Relaxed structures from a DFT study of the reaction Si-F + HBr → Si-Br + HF of one molecule with one Si-F bond in fluorosilicate glass (SiOF) with 7% F (modelled as Si36F8O68)

They can include metastable forms, forms that only their symmetry keeps from distorting, and reference structures, such as a clean host or a free molecule. Many lattices were held, and may come from another functional. Learned potentials proposed many of the starting structures, and made any amorphous part.

A cell of the film with the gas or its products, at a minimum along the reaction's path (1 Br, 8 F, 1 H, 68 O and 36 Si atoms), relaxed in r2SCAN+rVV10:
114
Lattice="11.9523 0.2526 0.0195 0.2552 12.1574 0.1109 0.0205 0.1107 12.0461" pbc="T T T"
Si 3.586 1.228 0.105
O 8.88 10.12 0.149
F 4.39 6.891 0.362
O 1.055 8.758 0.619
Br 1.081 4.692 0.845
O 7.919 6.252 0.916
Si 7.441 10.031 0.893
O 9.396 0.993 0.951
O 3.851 10.42 1.033
O 10.544 8.236 1.085
O 3.404 0.769 1.655
O 7.404 8.66 1.734
Si 11.906 8.78 1.796
O 7.227 11.241 1.943
Si 7.594 7.141 2.225
Si 3.388 11.4 2.251
Si 9.788 1.049 2.511
O 11.497 10.208 2.454
O 1.846 11.172 2.64
O 11.343 0.664 2.706
O 6.202 6.673 2.914
O 0.601 7.575 2.901
O 9.505 2.516 3.115
F 3.455 4.376 3.242
Si 0.335 11.161 3.173
O 8.772 7.038 3.325
Si 7.69 11.491 3.468
O 9.158 12.143 3.469
O 4.24 11.062 3.574
O 4.43 8.464 3.931
F 6.402 0.336 4.005
Si 5.457 7.24 4.233
O 7.712 10.123 4.32
O 11.067 6.227 4.35
Si 0.217 7.142 4.405
O 9.011 4.681 4.461
Si 9.464 6.21 4.52
Si 9.084 3.088 4.558
Si 4.016 4.547 4.707
Si 4.238 9.897 4.681
O 12.17 11.184 4.79
O 4.655 6.014 4.892
O 7.608 2.585 4.979
O 5.101 3.393 4.969
O 1.497 6.589 5.212
O 6.588 7.868 5.229
O 11.534 8.65 5.21
O 2.881 9.883 5.541
Si 6.907 9.429 5.55
O 10.121 2.584 5.685
O 5.471 10.165 5.699
O 2.809 4.403 5.768
Si 6.429 3.226 5.854
Si 11.677 10.107 5.888
O 9.107 6.866 5.951
F 6.881 4.675 6.343
Si 1.845 5.532 6.383
O 10.236 10.509 6.495
O 11.976 1.201 6.87
O 7.752 9.612 6.891
O 0.53 4.853 7.004
Si 10.597 2.02 7.111
O 0.806 9.791 7.079
Si 2.385 10.167 7.051
O 6.16 2.352 7.169
O 2.531 11.745 7.402
F 2.59 6.318 7.536
Si 9.214 6.934 7.551
Si 9.202 9.852 7.556
F 2.203 2.134 7.671
Si 1.347 0.808 7.769
O 9.476 1.091 7.801
O 9.742 8.394 8.016
O 10.912 3.266 8.105
O 10.199 5.804 8.114
O 3.253 9.288 8.086
Si 11.425 4.784 8.189
F 7.777 6.711 8.169
Si 6.558 2.266 8.723
O 9.024 10.855 8.8
Si 8.699 0.282 8.977
O 7.15 0.782 9.016
O 7.749 3.324 9.118
O 0.843 0.624 9.277
O 5.265 2.665 9.615
F 0.176 4.703 9.579
Si 3.281 8.927 9.661
O 4.029 7.516 9.909
O 1.73 8.911 10.136
O 9.383 0.53 10.412
O 4.06 10.091 10.466
Si 8.109 3.847 10.622
O 8.533 5.393 10.597
O 4.686 5.061 10.69
Si 0.854 0.563 10.883
Si 4.904 6.643 10.943
O 6.471 7.039 10.865
O 11.144 9.58 10.896
Si 5.218 3.56 10.98
O 8.999 7.9 11.042
O 9.351 3.034 11.231
Si 0.769 9.577 11.24
O 4.563 0.24 11.413
O 2.16 1.31 11.438
Si 7.973 6.691 11.367
O 1.063 11.16 11.409
Si 9.917 1.556 11.533
O 11.526 1.594 11.491
O 6.758 3.652 11.52
H 0.382 4.505 11.697
Si 4.759 10.787 11.732
Si 9.904 9.016 11.787
O 6.255 10.193 11.873
O 4.272 2.8 12.04

A cell of the film with the gas or its products, at a minimum along the reaction's path (1 Br, 8 F, 1 H, 68 O and 36 Si atoms), relaxed in r2SCAN+rVV10:
114
Lattice="11.9523 0.2526 0.0195 0.2552 12.1574 0.1109 0.0205 0.1107 12.0461" pbc="T T T"
O 4.241 2.634 0.049
Si 3.585 1.172 0.198
O 8.861 10.059 0.213
F 4.367 6.856 0.39
O 1.062 8.732 0.681
O 9.351 0.939 1.026
O 7.896 6.183 0.988
Si 7.424 9.969 0.964
O 3.832 10.377 1.144
O 10.562 8.212 1.173
O 3.471 0.731 1.761
O 7.408 8.597 1.8
Si 11.924 8.767 1.881
O 7.211 11.177 2.017
Si 7.574 7.075 2.297
Si 3.397 11.375 2.358
O 11.52 10.199 2.522
Si 9.751 1.006 2.583
O 1.844 11.2 2.735
O 11.315 0.65 2.763
O 6.166 6.631 2.963
O 0.63 7.564 2.981
F 3.62 4.294 3.094
O 9.465 2.474 3.183
Si 0.327 11.165 3.254
O 8.745 6.95 3.399
Si 7.671 11.428 3.544
O 9.141 12.082 3.543
O 4.237 11.009 3.677
O 4.386 8.404 4.016
F 6.392 0.281 4.081
Si 5.414 7.172 4.291
O 11.081 6.241 4.41
O 7.676 10.055 4.39
Si 0.247 7.139 4.499
Si 9.092 3.034 4.647
Si 4.001 4.452 4.617
O 9.082 4.63 4.591
Si 9.482 6.176 4.605
Si 4.214 9.835 4.774
O 4.6 5.927 4.896
O 12.138 11.2 4.868
O 5.083 3.32 4.979
O 7.604 2.564 5.058
O 1.509 6.579 5.322
O 6.55 7.788 5.291
O 11.582 8.662 5.287
O 2.684 4.268 5.526
Si 6.881 9.347 5.622
O 2.852 9.854 5.628
O 10.125 2.467 5.744
O 5.447 10.081 5.794
Si 6.397 3.209 5.891
O 9.123 6.86 6.021
Si 11.665 10.116 5.972
F 6.819 4.677 6.343
Si 1.878 5.394 6.361
O 10.201 10.456 6.559
O 0.076 0.932 6.929
O 0.581 4.725 7.031
O 7.731 9.531 6.957
Si 2.374 10.178 7.134
Si 10.629 1.973 7.187
O 6.122 2.36 7.219
O 0.781 9.884 7.178
F 2.846 5.972 7.469
O 2.59 11.743 7.499
Si 9.249 6.878 7.626
Si 9.176 9.79 7.625
F 2.277 2.138 7.687
Si 1.409 0.826 7.834
O 9.535 1.022 7.897
O 10.249 5.746 8.145
O 9.716 8.349 8.118
O 10.911 3.237 8.157
F 7.816 6.606 8.239
F 0.531 7.284 8.231
O 3.208 9.258 8.169
Si 11.493 4.741 8.261
Si 6.547 2.234 8.76
O 8.989 10.802 8.86
O 7.144 0.745 9.012
H 0.839 7.812 8.958
Si 8.943 12.387 9.142
O 7.74 3.282 9.17
O 0.926 0.694 9.355
O 5.259 2.602 9.676
Si 3.269 8.851 9.727
O 4.033 7.447 9.937
Br 0.512 4.658 10.199
O 1.682 8.76 10.175
O 9.316 0.452 10.495
O 3.987 9.998 10.596
Si 8.11 3.784 10.678
O 8.533 5.329 10.67
O 4.686 5.002 10.753
Si 0.86 0.521 10.947
O 6.475 6.983 10.922
Si 5.218 3.497 11.037
Si 4.91 6.584 10.986
O 11.134 9.518 10.964
O 9.011 7.826 11.137
O 9.343 2.958 11.284
Si 0.758 9.515 11.292
Si 7.972 6.622 11.44
O 1.107 11.084 11.358
O 2.12 1.249 11.618
Si 9.881 1.474 11.601
O 11.489 1.457 11.563
O 6.756 3.587 11.578
O 4.774 12.326 11.584
Si 4.724 10.72 11.831
Si 9.897 8.959 11.871
O 6.223 10.13 11.955

A cell of the film after the reaction, with the volatile product taken out (1 Br, 7 F, 68 O and 36 Si atoms), relaxed in r2SCAN+rVV10:
112
Lattice="11.9523 0.2526 0.0195 0.2552 12.1574 0.1109 0.0205 0.1107 12.0461" pbc="T T T"
Si 3.574 1.165 0.147
O 8.887 10.062 0.21
F 4.351 6.809 0.396
O 1.053 8.681 0.661
O 9.376 0.954 1.036
O 7.91 6.202 0.98
Si 7.446 9.984 0.951
O 10.543 8.171 1.134
O 3.862 10.361 1.086
O 3.41 0.711 1.702
O 7.392 8.612 1.788
Si 11.906 8.715 1.844
O 7.242 11.193 2.004
Si 7.585 7.095 2.287
Si 3.399 11.343 2.303
O 11.51 10.141 2.507
Si 9.794 0.995 2.589
O 1.856 11.112 2.69
O 11.35 0.598 2.752
O 0.594 7.489 2.934
O 6.195 6.627 2.979
O 9.544 2.459 3.214
Si 0.345 11.099 3.224
F 3.417 4.334 3.345
O 8.764 7.001 3.387
Si 7.695 11.439 3.532
O 9.165 12.09 3.548
O 4.252 11.011 3.625
O 4.428 8.415 4.001
F 6.404 0.283 4.064
Si 5.455 7.192 4.303
O 11.056 6.166 4.398
Si 0.217 7.071 4.447
O 7.713 10.07 4.381
O 8.985 4.639 4.505
Si 9.085 3.05 4.639
Si 9.453 6.164 4.579
Si 4.242 9.854 4.742
Si 4.009 4.503 4.797
O 12.177 11.127 4.84
O 7.607 2.531 5.032
O 5.097 3.344 5.032
O 4.658 5.967 4.967
O 1.495 6.511 5.25
O 11.549 8.591 5.247
O 6.588 7.82 5.296
Si 6.909 9.381 5.615
O 2.883 9.855 5.596
O 10.105 2.594 5.801
O 5.474 10.12 5.761
Si 6.427 3.168 5.911
O 2.828 4.363 5.887
Si 11.682 10.045 5.932
O 9.111 6.816 6.014
F 6.882 4.614 6.41
Si 1.834 5.492 6.457
O 10.238 10.445 6.533
O 0.042 0.954 6.91
O 7.755 9.566 6.956
O 0.516 4.812 7.071
O 0.806 9.733 7.128
Si 2.381 10.124 7.106
Si 10.612 2.012 7.21
O 6.161 2.286 7.22
O 2.516 11.699 7.471
F 2.55 6.325 7.595
Si 9.218 6.883 7.616
Si 9.212 9.8 7.609
Si 1.347 0.77 7.846
F 2.233 2.078 7.793
O 9.511 1.055 7.895
O 9.751 8.344 8.072
O 3.255 9.244 8.135
O 10.934 3.239 8.224
O 10.193 5.749 8.183
F 7.778 6.672 8.229
Si 11.451 4.763 8.31
Si 6.559 2.2 8.773
O 9.05 10.807 8.852
O 7.159 0.719 9.061
O 7.742 3.265 9.174
Si 8.967 12.387 9.156
O 0.81 0.561 9.341
O 5.261 2.59 9.662
Si 3.281 8.867 9.705
O 4.025 7.451 9.943
Br 0.495 4.806 10.213
O 1.73 8.853 10.181
O 9.362 0.462 10.498
O 4.068 10.018 10.522
Si 8.097 3.786 10.68
O 4.677 4.996 10.719
O 8.514 5.334 10.659
Si 0.832 0.499 10.947
O 6.457 6.981 10.93
O 11.141 9.513 10.945
Si 5.207 3.495 11.019
Si 4.893 6.577 10.981
O 8.985 7.843 11.098
O 9.331 2.969 11.296
Si 0.766 9.511 11.287
Si 7.96 6.633 11.428
O 2.139 1.246 11.501
O 1.059 11.091 11.467
Si 9.898 1.496 11.611
O 11.506 1.515 11.575
O 6.74 3.589 11.573
O 4.803 12.339 11.56
Si 9.9 8.953 11.837
Si 4.763 10.729 11.781
O 6.266 10.156 11.925
O 4.244 2.746 12.074

A cell of the film after the reaction, with the volatile product taken out (1 Br, 7 F, 68 O and 36 Si atoms), relaxed in r2SCAN+rVV10:
112
Lattice="11.9523 0.2526 0.0195 0.2552 12.1574 0.1109 0.0205 0.1107 12.0461" pbc="T T T"
O 4.229 2.636 0.043
Si 3.578 1.167 0.169
O 8.877 10.069 0.208
F 4.351 6.817 0.402
O 1.046 8.696 0.664
O 9.369 0.958 1.038
O 7.915 6.202 0.982
Si 7.438 9.985 0.953
O 10.537 8.185 1.138
O 3.852 10.364 1.094
O 3.436 0.712 1.725
O 7.396 8.611 1.79
Si 11.901 8.728 1.848
O 7.23 11.191 2.008
Si 7.586 7.095 2.288
Si 3.401 11.345 2.315
O 11.508 10.154 2.514
Si 9.783 0.995 2.592
O 1.854 11.132 2.696
O 11.341 0.608 2.757
O 0.587 7.499 2.936
O 6.192 6.629 2.974
O 9.528 2.458 3.219
Si 0.343 11.112 3.229
F 3.499 4.312 3.252
O 8.761 6.996 3.392
Si 7.687 11.435 3.537
O 9.158 12.084 3.547
O 4.249 10.998 3.637
O 4.415 8.402 4.01
F 6.4 0.281 4.072
Si 5.448 7.181 4.3
O 11.057 6.173 4.404
O 7.699 10.063 4.384
O 8.991 4.637 4.519
Si 0.212 7.085 4.451
Si 9.454 6.164 4.585
Si 9.087 3.047 4.65
Si 4.017 4.478 4.732
Si 4.233 9.84 4.752
O 12.176 11.14 4.846
O 4.65 5.945 4.945
O 5.101 3.326 5.015
O 7.614 2.529 5.058
O 11.538 8.605 5.245
O 1.493 6.537 5.257
O 6.579 7.807 5.297
Si 6.901 9.368 5.618
O 2.872 9.848 5.604
O 10.118 2.585 5.8
O 2.782 4.324 5.76
O 5.465 10.103 5.772
Si 6.42 3.171 5.914
Si 11.674 10.057 5.934
O 9.11 6.82 6.019
F 6.862 4.623 6.401
Si 1.851 5.464 6.411
O 10.228 10.458 6.53
O 0.048 0.949 6.922
O 7.752 9.553 6.955
O 0.538 4.803 7.056
O 0.794 9.739 7.134
Si 2.373 10.119 7.115
Si 10.621 2.013 7.214
O 6.14 2.3 7.228
F 2.644 6.233 7.543
O 2.518 11.692 7.485
Si 9.234 6.889 7.619
Si 9.208 9.805 7.607
F 2.257 2.08 7.75
Si 1.363 0.779 7.846
O 9.517 1.062 7.905
O 9.761 8.354 8.072
O 3.243 9.232 8.14
O 10.942 3.248 8.219
O 10.225 5.764 8.176
F 7.8 6.668 8.244
Si 11.475 4.767 8.3
Si 6.551 2.209 8.777
O 9.039 10.813 8.847
O 7.156 0.728 9.056
O 7.734 3.275 9.175
Si 8.963 12.393 9.157
O 0.849 0.611 9.352
O 5.257 2.592 9.675
Si 3.274 8.862 9.712
O 4.022 7.449 9.949
Br 0.527 4.807 10.198
O 1.722 8.843 10.187
O 9.351 0.459 10.503
O 4.056 10.016 10.529
Si 8.097 3.791 10.681
O 4.674 4.997 10.732
O 8.518 5.337 10.662
O 6.456 6.98 10.934
O 11.134 9.521 10.946
Si 0.838 0.511 10.956
Si 5.208 3.497 11.031
Si 4.892 6.578 10.989
O 8.982 7.848 11.101
O 9.33 2.969 11.291
Si 0.76 9.516 11.285
Si 7.962 6.635 11.431
O 1.059 11.097 11.445
O 2.131 1.251 11.55
Si 9.892 1.495 11.612
O 11.5 1.512 11.574
O 6.743 3.595 11.579
O 4.793 12.339 11.565
Si 9.893 8.962 11.839
Si 4.751 10.728 11.787
O 6.254 10.154 11.931

A cell of the film after the gas was taken out (8 F, 68 O and 36 Si atoms), relaxed in r2SCAN+rVV10:
112
Lattice="11.9523 0.2526 0.0195 0.2552 12.1574 0.1109 0.0205 0.1107 12.0461" pbc="T T T"
Si 3.585 1.221 0.113
O 8.873 10.129 0.141
F 4.371 6.888 0.35
O 1.045 8.758 0.61
O 7.925 6.261 0.918
Si 7.437 10.039 0.892
O 9.376 1.012 0.973
O 3.845 10.415 1.031
O 10.533 8.247 1.077
O 3.435 0.762 1.668
O 7.406 8.669 1.732
Si 11.896 8.787 1.79
O 7.227 11.247 1.945
Si 7.594 7.15 2.226
Si 3.397 11.394 2.255
Si 9.782 1.051 2.53
O 11.503 10.212 2.457
O 1.85 11.187 2.638
O 11.339 0.665 2.704
O 6.199 6.682 2.906
O 0.58 7.556 2.878
O 9.52 2.513 3.154
F 3.523 4.352 3.177
Si 0.34 11.168 3.174
O 8.767 7.048 3.332
Si 7.683 11.49 3.473
O 9.154 12.14 3.482
O 4.245 11.043 3.575
O 4.414 8.448 3.945
F 6.396 0.336 4.01
Si 5.452 7.23 4.232
O 11.059 6.222 4.349
O 7.697 10.119 4.321
Si 0.21 7.139 4.392
O 8.99 4.689 4.463
Si 9.456 6.215 4.527
Si 9.086 3.098 4.589
Si 4.024 4.524 4.662
Si 4.23 9.885 4.69
O 12.175 11.192 4.79
O 4.656 5.991 4.875
O 7.616 2.578 5.007
O 5.102 3.371 4.959
O 1.494 6.597 5.198
O 6.582 7.857 5.23
O 11.53 8.656 5.186
O 2.869 9.889 5.542
Si 6.899 9.419 5.554
O 10.124 2.631 5.731
O 2.779 4.376 5.678
O 5.462 10.149 5.71
Si 6.42 3.22 5.86
Si 11.671 10.108 5.877
O 9.111 6.872 5.96
F 6.86 4.674 6.344
Si 1.854 5.513 6.341
O 10.226 10.512 6.474
O 0.039 0.982 6.862
O 7.75 9.603 6.892
O 0.545 4.849 6.988
Si 10.616 2.055 7.148
O 0.792 9.783 7.074
Si 2.371 10.162 7.053
O 6.139 2.352 7.175
O 2.517 11.735 7.42
F 2.651 6.27 7.478
Si 9.203 9.857 7.547
Si 9.235 6.941 7.56
F 2.251 2.127 7.66
Si 1.363 0.824 7.777
O 9.505 1.113 7.837
O 9.755 8.407 8.014
O 10.942 3.29 8.149
O 10.233 5.823 8.119
O 3.241 9.277 8.081
Si 11.466 4.809 8.208
F 7.802 6.711 8.185
Si 6.551 2.266 8.724
O 9.03 10.866 8.787
Si 8.704 0.288 8.986
O 7.154 0.784 9.008
O 7.736 3.332 9.116
O 0.864 0.669 9.29
O 5.26 2.653 9.623
F 0.242 4.761 9.572
Si 3.275 8.913 9.654
O 4.027 7.503 9.895
O 1.724 8.892 10.132
O 9.361 0.513 10.438
O 4.055 10.073 10.465
Si 8.105 3.847 10.621
O 8.53 5.392 10.602
O 4.68 5.054 10.69
Si 0.849 0.568 10.893
Si 4.901 6.637 10.937
O 6.466 7.034 10.87
O 11.137 9.584 10.888
Si 5.216 3.554 10.983
O 8.99 7.906 11.035
O 9.34 3.024 11.225
Si 0.764 9.573 11.228
O 4.543 0.233 11.399
Si 7.971 6.691 11.367
O 1.072 11.153 11.382
O 2.14 1.31 11.488
Si 9.901 1.55 11.547
O 11.509 1.567 11.509
O 6.754 3.652 11.523
Si 4.749 10.779 11.727
Si 9.894 9.024 11.777
O 6.249 10.199 11.874
O 4.264 2.796 12.04

A cell of the film with the gas or its products, at a minimum along the reaction's path (1 Br, 8 F, 1 H, 68 O and 36 Si atoms), relaxed in r2SCAN+rVV10:
114
Lattice="11.8931 -0.1358 -0.2051 -0.1372 11.8298 0.1637 -0.206 0.1629 12.0272" pbc="T T T"
F 10.138 0.384 0.021
O 5.992 3.277 0.095
O 11.237 3.662 0.051
F 3.367 -0.001 0.617
Si 0.773 3.13 0.604
O 0.569 1.538 0.795
O 7.197 8.004 0.898
O 2.287 6.974 1.307
O 6.27 5.567 1.36
Si 5.698 4.058 1.476
O 4.111 4.055 1.824
O 1.423 3.807 1.901
Si 6.574 7.015 2.002
H 9.357 3.715 2.317
Si 3.401 11.45 2.298
O 4.288 10.107 2.406
O 5.154 7.617 2.473
O 6.52 3.301 2.646
Br 9.992 4.952 2.633
F 9.815 1.841 2.725
Si 2.768 4.071 2.751
O 4.248 0.87 2.879
Si 2.049 6.941 2.899
O 1.958 11.153 2.923
O 11.706 0.26 3.144
O 0.472 7.122 3.219
O 7.573 6.934 3.262
Si 4.364 8.75 3.287
O 2.605 5.521 3.452
O -0.124 9.649 3.547
O 2.883 8.162 3.588
Si 10.555 1.069 3.897
O 2.843 2.896 3.863
Si 0.665 11.008 3.857
Si 11.575 8.039 3.958
O 10.001 7.712 4.052
Si 3.915 1.735 4.218
Si 6.633 2.986 4.215
O 7.722 1.839 4.464
Si 8.476 7.436 4.503
O 9.514 0.054 4.626
O 5.142 9.073 4.668
O 5.227 2.463 4.787
O 6.779 11.153 4.84
O 11.174 2.104 4.951
O 7.084 4.303 5.014
Si 8.015 0.417 5.139
O 7.801 8.79 5.067
O 3.385 0.725 5.338
Si 6.476 9.65 5.351
O 1.073 11.099 5.426
O 0.427 8.127 5.587
O 8.456 6.374 5.725
F 9.576 4.048 5.822
Si 8.214 4.819 6.035
Si 2.111 0.243 6.2
Si 0.064 2.56 6.529
O 0.62 4.083 6.487
O 7.939 0.537 6.741
O 1.314 1.552 6.668
F 6.214 9.666 6.912
Si 0.298 8.052 7.179
O 10.789 8.637 7.372
O 7.79 4.469 7.542
O 2.753 5.4 7.46
O 11.014 2.203 7.607
Si 1.147 5.113 7.605
O 0.318 6.494 7.583
O 2.51 11.258 7.63
F 11.268 11.134 7.748
O 1.523 8.802 7.92
O 5.263 4.713 8.136
O 8.868 10.329 8.203
Si 10.411 9.892 8.298
Si 8.108 11.768 8.363
Si 3.927 5.495 8.583
Si 2.33 10.024 8.63
F 9.342 6.812 8.679
Si 6.743 4.542 8.761
O 4.331 7.021 8.875
O 9.178 0.97 9.005
Si 10.449 1.959 9.08
O 0.923 4.432 9.065
O 3.789 9.524 9.085
O 6.759 11.605 9.225
O 6.804 3.217 9.685
O 9.983 3.376 9.706
O 7.157 5.821 9.681
O 10.858 9.636 9.823
Si 4.264 8.238 9.93
O 1.503 10.472 9.945
O 3.361 4.835 9.962
Si 8.553 6.573 10.028
O 11.499 1.238 10.1
Si 1.805 4.71 10.394
O 5.692 8.474 10.608
O 8.268 8.013 10.678
Si 6.462 11.604 10.815
Si 0.315 9.969 10.91
O 9.469 5.637 10.97
F 4.913 11.357 11.003
O 1.298 6.098 11.058
O 3.201 7.919 11.107
Si 6.987 2.793 11.246
Si 9.731 4.05 11.159
O 6.957 1.182 11.343
O 1.611 3.497 11.413
Si 7.043 8.762 11.431
O 7.262 10.367 11.498
Si 11.453 0.609 11.599
O 0.693 8.586 11.636
O 8.408 3.359 11.807
Si 1.821 7.442 11.783
O 0.034 11.093 12.03

A cell of the film with the gas or its products, at a minimum along the reaction's path (1 Br, 8 F, 1 H, 68 O and 36 Si atoms), relaxed in r2SCAN+rVV10:
114
Lattice="11.8931 -0.1358 -0.2051 -0.1372 11.8298 0.1637 -0.206 0.1629 12.0272" pbc="T T T"
O 5.953 3.375 0.039
O 11.195 3.884 0.008
F 10.113 0.371 0.092
Si 0.699 3.301 0.581
O 0.47 1.715 0.812
F 3.214 11.637 0.804
O 7.217 8.056 0.916
O 6.112 5.669 1.313
Si 5.613 4.13 1.427
O 2.382 7.193 1.385
H 8.94 11.526 1.532
O 4.022 4.06 1.764
O 1.323 4.024 1.862
Si 6.637 7.028 2.013
F 8.535 11.221 2.324
Si 3.378 11.446 2.359
Br 9.73 2.79 2.641
O 6.453 3.391 2.587
O 4.289 10.142 2.617
Si 2.692 4.131 2.706
O 5.374 7.724 2.731
O 4.21 0.948 2.804
Si 2.126 7.025 2.968
O 1.912 11.265 2.984
O 11.573 0.363 3.086
O 7.804 6.684 3.087
O 0.548 7.222 3.259
O 2.643 5.566 3.45
Si 4.455 8.795 3.499
O -0.14 9.76 3.572
O 2.645 2.884 3.742
O 2.992 8.151 3.756
Si 0.579 11.163 3.874
Si 10.641 1.328 3.983
O 10.05 7.75 4.008
Si 11.609 8.136 3.962
Si 3.797 1.81 4.124
Si 6.506 2.921 4.121
O 7.289 1.535 4.266
Si 8.602 7.176 4.41
O 5.016 2.692 4.675
O 9.575 0.435 4.809
O 5.159 9.136 4.913
O 7.202 10.8 4.935
O 11.558 2.138 5.01
O 7.133 4.092 5.016
Si 7.994 0.391 5.131
O 3.366 0.757 5.249
O 7.684 8.263 5.161
O 8.851 5.977 5.467
Si 6.631 9.417 5.505
O 0.94 11.349 5.453
O 0.439 8.278 5.605
F 9.47 3.517 5.951
Si 8.293 4.575 5.998
Si 2.137 0.347 6.208
Si 0.285 2.665 6.635
O 0.734 4.217 6.555
O 7.754 0.64 6.716
O 1.558 1.699 6.86
F 6.466 9.488 7.079
Si 0.296 8.185 7.194
O 10.819 8.82 7.391
O 7.79 4.581 7.516
O 2.754 5.646 7.53
O 0.252 6.622 7.574
O 2.558 11.261 7.553
O 11.185 2.305 7.668
Si 1.163 5.299 7.66
F 11.359 11.3 7.806
O 1.548 8.854 7.967
O 5.25 4.848 8.116
Si 8.214 0.098 8.158
O 8.929 10.542 8.167
Si 10.456 10.078 8.318
Si 3.949 5.648 8.63
F 9.243 7.034 8.577
Si 2.356 10.102 8.63
Si 6.735 4.662 8.725
O 9.13 1.207 8.878
O 4.412 7.146 8.961
Si 10.446 2.109 9.059
O 0.925 4.649 9.127
O 3.817 9.643 9.108
O 6.802 11.69 9.275
O 6.773 3.327 9.638
O 9.997 3.546 9.647
O 7.154 5.938 9.65
O 10.871 9.796 9.853
O 1.523 10.594 9.93
O 3.382 4.956 9.996
Si 8.525 6.751 9.957
Si 4.299 8.383 9.982
O 11.381 1.34 10.15
Si 1.829 4.855 10.45
O 8.254 8.168 10.658
O 5.704 8.668 10.673
O 9.497 5.837 10.863
Si 0.349 10.104 10.922
Si 6.52 11.732 10.864
Si 9.717 4.25 11.077
O 3.229 8.07 11.148
F 4.969 11.525 11.069
Si 6.98 2.939 11.204
O 1.363 6.218 11.189
O 7.054 1.327 11.342
O 1.575 3.599 11.41
Si 7.066 8.897 11.485
Si 11.427 0.717 11.636
O 7.308 10.503 11.585
O 8.379 3.591 11.721
O 0.724 8.723 11.66
Si 1.868 7.597 11.857
O 0.084 11.238 12.046

A cell of the film after the reaction, with the volatile product taken out (1 Br, 7 F, 68 O and 36 Si atoms), relaxed in r2SCAN+rVV10:
112
Lattice="11.8931 -0.1358 -0.2051 -0.1372 11.8298 0.1637 -0.206 0.1629 12.0272" pbc="T T T"
O 5.951 3.376 0.045
O 11.198 3.88 0.002
F 10.113 0.415 0.071
Si 0.703 3.301 0.577
O 0.489 1.716 0.808
F 3.214 11.599 0.807
O 7.204 8.057 0.921
O 6.104 5.668 1.32
Si 5.607 4.128 1.431
O 2.407 7.193 1.382
O 4.018 4.057 1.772
O 1.317 4.033 1.861
Si 6.634 7.023 2.018
Si 3.376 11.434 2.364
Br 9.72 2.794 2.627
O 6.449 3.388 2.593
O 4.307 10.147 2.64
Si 2.682 4.134 2.708
O 5.38 7.721 2.749
O 4.192 0.95 2.795
Si 2.132 7.03 2.963
O 1.914 11.235 2.993
O 11.59 0.377 3.08
O 7.807 6.679 3.085
O 0.553 7.24 3.238
O 2.638 5.569 3.453
Si 4.46 8.793 3.514
O -0.17 9.77 3.59
O 2.63 2.884 3.742
O 2.995 8.152 3.76
Si 0.575 11.163 3.878
Si 10.644 1.341 3.963
O 10.056 7.733 4.009
Si 11.612 8.135 3.961
Si 3.782 1.81 4.119
Si 6.492 2.925 4.128
O 7.277 1.539 4.282
Si 8.606 7.166 4.41
O 9.562 0.418 4.741
O 5 2.691 4.671
O 5.165 9.129 4.93
O 7.206 10.801 4.916
O 11.537 2.143 5.013
O 7.111 4.097 5.028
Si 7.995 0.393 5.134
O 3.357 0.751 5.242
O 7.695 8.268 5.153
O 8.845 5.968 5.468
Si 6.641 9.418 5.506
O 0.931 11.349 5.458
O 0.452 8.265 5.599
F 9.448 3.502 5.944
Si 8.281 4.571 6.003
Si 2.131 0.351 6.209
Si 0.277 2.671 6.633
O 0.723 4.224 6.551
O 7.787 0.627 6.719
O 1.554 1.71 6.848
F 6.493 9.505 7.078
Si 0.307 8.187 7.189
O 10.829 8.821 7.377
O 7.792 4.583 7.524
O 2.756 5.638 7.521
O 0.261 6.627 7.58
O 2.554 11.274 7.559
O 11.179 2.309 7.664
Si 1.164 5.299 7.659
F 11.364 11.298 7.813
O 1.556 8.863 7.961
O 5.252 4.852 8.116
Si 8.234 0.085 8.17
O 8.939 10.526 8.174
Si 10.469 10.068 8.321
Si 3.949 5.653 8.622
F 9.238 7.048 8.58
Si 2.359 10.11 8.632
Si 6.734 4.667 8.731
O 9.15 1.19 8.888
O 4.41 7.156 8.936
Si 10.46 2.104 9.066
O 0.93 4.649 9.126
O 3.824 9.652 9.102
O 6.816 11.682 9.278
O 6.768 3.333 9.642
O 9.993 3.539 9.647
O 7.153 5.945 9.653
O 10.887 9.776 9.851
O 1.53 10.594 9.935
O 3.383 4.974 9.995
Si 8.526 6.754 9.961
Si 4.301 8.384 9.968
O 11.417 1.352 10.143
Si 1.832 4.865 10.451
O 8.257 8.167 10.673
O 5.709 8.654 10.661
O 9.5 5.834 10.857
Si 0.355 10.11 10.931
Si 6.52 11.732 10.866
Si 9.717 4.246 11.075
O 3.232 8.068 11.134
F 4.965 11.528 11.051
Si 6.978 2.94 11.207
O 1.359 6.228 11.188
O 7.04 1.331 11.34
O 1.587 3.612 11.414
Si 7.06 8.894 11.487
Si 11.417 0.727 11.637
O 7.285 10.498 11.6
O 8.374 3.598 11.722
O 0.737 8.735 11.678
Si 1.876 7.603 11.856
O 0.079 11.246 12.044
